Relaxed point defects in ZnS2 (Pa-3)

Each is one defect in a periodic cell, named by the atoms that it adds and removes. Nearby atoms may have rearranged, and its site needn't be the most stable one. Unless it was free, the lattice is the bulk crystal's, which may come from another functional.

One Zn vacancy (S48Zn23), relaxed in r2SCAN:
71
Lattice="-5.948 -5.948 5.948 -5.948 5.948 5.948 5.948 0 -23.7921" pbc="T T T"
S 2.389 0.583 -18.455
S 0.607 3.585 -18.426
S 3.564 -0.625 -17.261
S -0.564 2.351 -17.266
S 0.604 -0.595 -15.459
Zn -0.044 -3.005 -14.956
Zn 2.977 -0.01 -14.892
Zn 0.011 3.032 -14.901
Zn -2.995 0.016 -14.808
S -0.576 -5.384 -14.252
S -2.373 -2.381 -14.275
S -0.581 0.612 -14.276
S -2.378 3.568 -14.271
S 0.591 -2.39 -12.509
S -3.584 0.583 -12.5
S 2.377 0.596 -12.492
Zn -3.037 -2.961 -11.918
Zn -0.017 -0.012 -11.91
Zn -3.001 2.887 -11.94
S -0.606 -3.563 -11.301
S -2.355 -0.582 -11.325
S -0.581 2.376 -11.285
S -3.556 -3.584 -9.517
S -5.361 -0.611 -9.534
S 0.599 -0.59 -9.512
S -3.582 2.366 -9.532
Zn -3.058 -0.04 -8.953
Zn 0 -2.974 -8.922
Zn 0 2.974 -8.922
S -2.365 -2.387 -8.326
S -0.611 0.588 -8.324
S -2.388 3.561 -8.337
S -5.343 -2.382 -6.536
S -3.572 0.595 -6.543
Zn -5.963 0.001 -5.95
Zn -2.983 2.973 -5.953
Zn -2.965 -2.973 -5.943
Zn 0.015 -0.001 -5.946
S -2.376 -0.595 -5.353
S -0.605 2.382 -5.36
S -3.56 -3.561 -3.559
S -5.337 -0.588 -3.572
S -3.583 2.387 -3.57
Zn -2.89 0.04 -2.943
S -2.366 -2.366 -2.364
S -6.547 0.59 -2.384
S -0.587 0.611 -2.362
S -2.392 3.584 -2.379
S -5.367 -2.376 -0.611
S -3.593 0.582 -0.571
S -5.342 3.563 -0.595
Zn -2.947 -2.887 0.044
Zn -5.931 0.012 0.014
Zn -2.911 2.961 0.022
S -8.325 -0.596 0.596
S -2.364 -0.583 0.604
S -6.539 2.39 0.613
S -3.57 -3.568 2.375
S -5.367 -0.612 2.38
S -3.575 2.381 2.379
S -5.372 5.384 2.356
Zn -2.953 -0.016 2.912
Zn -5.959 -3.032 3.005
Zn -8.925 0.01 2.996
Zn -5.904 3.005 3.06
S -6.552 0.595 3.563
S -5.384 -2.351 5.369
S -9.512 0.625 5.365
Zn -5.948 0 5.948
S -6.555 -3.585 6.53
S -8.337 -0.583 6.559
